Relaxed structures from a DFT study of the aqueous oxidation of the Si-Si bond of Si(SiH3)(OH)2-SiH3 (a cluster model of silicon) by H2O2 with F⁻; 3 further explicit waters, its parts already together, multistep oxidation

They can include metastable forms and fragments. Learned potentials proposed many of the starting structures.

The reactants' complex (1 F, 16 H, 7 O and 3 Si atoms, charge -1, singlet), relaxed in B3LYP-D4 in a continuum of water:
27
pbc="F F F"
O -1.191 0.751 -0.568
Si -0.882 0.254 0.993
O 0.498 -0.657 1.064
Si -2.595 -1.181 1.733
Si -0.686 2.234 2.263
O 0.809 2.252 -1.657
O 1.432 2.614 -0.405
F 2.619 0.454 0.244
O 2.901 -1 -1.901
O -1.46 -1.295 -2.271
O 0.695 -2.48 -1.106
H -1.35 0.03 -1.245
H 1.369 -0.219 0.789
H -2.689 -2.389 0.867
H -3.909 -0.482 1.701
H -2.345 -1.627 3.13
H -1.503 2.109 3.503
H -1.179 3.419 1.514
H 0.721 2.474 2.678
H 0.015 1.742 -1.35
H 1.96 1.788 -0.168
H 3.746 -1.469 -1.842
H 2.86 -0.428 -1.085
H -0.66 -1.794 -1.953
H -1.26 -1.046 -3.186
H 1.501 -2.053 -1.484
H 0.582 -2.002 -0.256

The products' complex (1 F, 16 H, 7 O and 3 Si atoms, charge -1, singlet), relaxed in B3LYP-D4 in a continuum of water:
27
pbc="F F F"
O -0.104 -0.352 1.287
Si 0.14 -1.346 -0.008
O -0.995 -1.157 -1.156
Si 0.146 -3.598 0.626
Si 3.128 -0.33 -0.285
O -2.625 0.264 1.932
O 1.628 -0.941 -0.572
F -1.668 1.1 -2.011
O 0.621 2.334 -1.944
O 0.504 2.39 0.83
O -2.307 2.341 0.215
H -1.047 -0.21 1.584
H -1.264 -0.236 -1.502
H -1.155 -3.984 1.238
H 1.218 -3.847 1.629
H 0.391 -4.491 -0.539
H 3.222 0.189 1.1
H 3.391 0.767 -1.247
H 4.131 -1.404 -0.48
H -2.637 1.029 1.296
H 0.657 2.383 -0.145
H -0.241 1.842 -2.043
H 1.294 1.753 -2.327
H -3.273 -0.368 1.585
H 0.385 1.445 1.059
H -1.399 2.542 0.53
H -2.141 1.885 -0.653

An intermediate (1 F, 16 H, 7 O and 3 Si atoms, charge -1, singlet), relaxed in B3LYP-D4 in a continuum of water:
27
pbc="F F F"
O -1.579 -1.566 0.658
Si -0.272 -0.405 0.924
O 0.861 -1.421 0.148
Si -0.288 -0.552 3.278
Si -1.607 1.283 -0.098
O 2.357 0.578 1.341
O 1.012 0.999 0.941
F 1.269 1.06 -3.27
O 1.737 2.281 -1.245
O 0.525 -1.55 -2.605
O -2.221 -1.889 -2.032
H -1.358 -2.476 0.912
H 1.772 -1.107 0.28
H -1.487 0.147 3.828
H 0.895 0.067 3.951
H -0.369 -1.961 3.766
H -1.322 2.666 0.38
H -1.423 1.309 -1.577
H -3.057 1.042 0.146
H 2.342 0.707 2.307
H 0.686 -1.541 -1.632
H 1.424 1.803 -0.416
H 1.297 3.145 -1.24
H 0.76 -0.646 -2.893
H -1.313 -1.762 -2.385
H -2.085 -1.791 -1.061
H 1.446 1.582 -2.406
